Relaxed crystal structures

LuScSb (P4/nmm), relaxed in r2SCAN+rVV10:
{"group": "P4/nmm", "origin": 2, "cell": {"a": 4.268, "c": 7.985}, "sites": [["Sc", "2a", 0.75, 0.25, 0], ["Lu", "2c", 0.25, 0.25, 0.6537], ["Sb", "2c", 0.25, 0.25, 0.2732]]}

Lu2ZrSb2 (P4/nmm), relaxed in r2SCAN+rVV10:
{"group": "P4/nmm", "origin": 2, "cell": {"a": 4.29, "c": 13.956}, "sites": [["Zr", "2a", 0.75, 0.25, 0], ["Sb", "2c", 0.25, 0.25, 0.1574], ["Lu", "2c", 0.25, 0.25, 0.3874], ["Sb", "2c", 0.25, 0.25, 0.6016], ["Lu", "2c", 0.25, 0.25, 0.8091]]}

Lu2ZrSb2 (P4/nmm), relaxed in r2SCAN+rVV10:
{"group": "P4/nmm", "origin": 2, "cell": {"a": 4.282, "c": 27.988}, "sites": [["Zr", "4f", 0.75, 0.25, 0.1425], ["Lu", "2c", 0.25, 0.25, 0.0434], ["Sb", "2c", 0.25, 0.25, 0.2209], ["Lu", "2c", 0.25, 0.25, 0.338], ["Sb", "2c", 0.25, 0.25, 0.4448], ["Lu", "2c", 0.25, 0.25, 0.5518], ["Sb", "2c", 0.25, 0.25, 0.6597], ["Lu", "2c", 0.25, 0.25, 0.7632], ["Sb", "2c", 0.25, 0.25, 0.9352]]}

Lu2ZrSb2 (P4/nmm), relaxed in PBEsol:
{"group": "P4/nmm", "origin": 2, "cell": {"a": 4.248, "c": 27.79}, "sites": [["Zr", "4f", 0.75, 0.25, 0.1427], ["Lu", "2c", 0.25, 0.25, 0.0432], ["Sb", "2c", 0.25, 0.25, 0.2207], ["Lu", "2c", 0.25, 0.25, 0.3373], ["Sb", "2c", 0.25, 0.25, 0.4442], ["Lu", "2c", 0.25, 0.25, 0.5512], ["Sb", "2c", 0.25, 0.25, 0.6589], ["Lu", "2c", 0.25, 0.25, 0.7626], ["Sb", "2c", 0.25, 0.25, 0.9347]]}

Lu5Ni2Sb (I4/mcm), relaxed in r2SCAN+rVV10:
{"group": "I4/mcm", "cell": {"a": 7.366, "c": 12.99}, "sites": [["Lu", "4c", 0, 0, 0], ["Lu", "16l", 0.1561, 0.6561, 0.1376], ["Ni", "8h", 0.3679, 0.8679, 0], ["Sb", "4a", 0, 0, 0.25]]}

Lu2ZrSb2 (P4/nmm), relaxed in r2SCAN+rVV10:
{"group": "P4/nmm", "origin": 2, "cell": {"a": 4.275, "c": 42.056}, "sites": [["Zr", "2a", 0.75, 0.25, 0], ["Zr", "4f", 0.75, 0.25, 0.1899], ["Sb", "2c", 0.25, 0.25, 0.0515], ["Lu", "2c", 0.25, 0.25, 0.1237], ["Sb", "2c", 0.25, 0.25, 0.2422], ["Lu", "2c", 0.25, 0.25, 0.3204], ["Sb", "2c", 0.25, 0.25, 0.3916], ["Lu", "2c", 0.25, 0.25, 0.4638], ["Sb", "2c", 0.25, 0.25, 0.5355], ["Lu", "2c", 0.25, 0.25, 0.6065], ["Sb", "2c", 0.25, 0.25, 0.6784], ["Lu", "2c", 0.25, 0.25, 0.7474], ["Sb", "2c", 0.25, 0.25, 0.8619], ["Lu", "2c", 0.25, 0.25, 0.9339]]}

Lu7Zr3Sb7 (P4/nmm), relaxed in r2SCAN+rVV10:
{"group": "P4/nmm", "origin": 2, "cell": {"a": 4.274, "c": 48.117}, "sites": [["Zr", "2a", 0.75, 0.25, 0], ["Zr", "4f", 0.75, 0.25, 0.166], ["Sb", "2c", 0.25, 0.25, 0.045], ["Lu", "2c", 0.25, 0.25, 0.1081], ["Sb", "2c", 0.25, 0.25, 0.2117], ["Lu", "2c", 0.25, 0.25, 0.2801], ["Sb", "2c", 0.25, 0.25, 0.3424], ["Lu", "2c", 0.25, 0.25, 0.4056], ["Sb", "2c", 0.25, 0.25, 0.4684], ["Lu", "2c", 0.25, 0.25, 0.5312], ["Sb", "2c", 0.25, 0.25, 0.594], ["Lu", "2c", 0.25, 0.25, 0.656], ["Sb", "2c", 0.25, 0.25, 0.7189], ["Lu", "2c", 0.25, 0.25, 0.7791], ["Sb", "2c", 0.25, 0.25, 0.8793], ["Lu", "2c", 0.25, 0.25, 0.9423]]}

Lu2ZrSb2 (Pnma), relaxed in r2SCAN+rVV10:
{"group": "Pnma", "cell": {"a": 11.344, "b": 4.136, "c": 10.916}, "sites": [["Lu", "4c", 0.049, 0.25, 0.1285], ["Lu", "4c", 0.3695, 0.25, 0.0679], ["Zr", "4c", 0.2208, 0.25, 0.792], ["Sb", "4c", 0.3093, 0.25, 0.4879], ["Sb", "4c", 0.4792, 0.25, 0.8212]]}

Lu2ZrSb2 (P4/nmm), relaxed in r2SCAN+rVV10:
{"group": "P4/nmm", "origin": 2, "cell": {"a": 4.271, "c": 56.117}, "sites": [["Zr", "4f", 0.75, 0.25, 0.0711], ["Zr", "4f", 0.75, 0.25, 0.2135], ["Lu", "2c", 0.25, 0.25, 0.0216], ["Sb", "2c", 0.25, 0.25, 0.1098], ["Lu", "2c", 0.25, 0.25, 0.1638], ["Sb", "2c", 0.25, 0.25, 0.2527], ["Lu", "2c", 0.25, 0.25, 0.3114], ["Sb", "2c", 0.25, 0.25, 0.3649], ["Lu", "2c", 0.25, 0.25, 0.419], ["Sb", "2c", 0.25, 0.25, 0.4729], ["Lu", "2c", 0.25, 0.25, 0.5267], ["Sb", "2c", 0.25, 0.25, 0.5806], ["Lu", "2c", 0.25, 0.25, 0.6338], ["Sb", "2c", 0.25, 0.25, 0.6877], ["Lu", "2c", 0.25, 0.25, 0.7393], ["Sb", "2c", 0.25, 0.25, 0.8253], ["Lu", "2c", 0.25, 0.25, 0.8793], ["Sb", "2c", 0.25, 0.25, 0.9675]]}
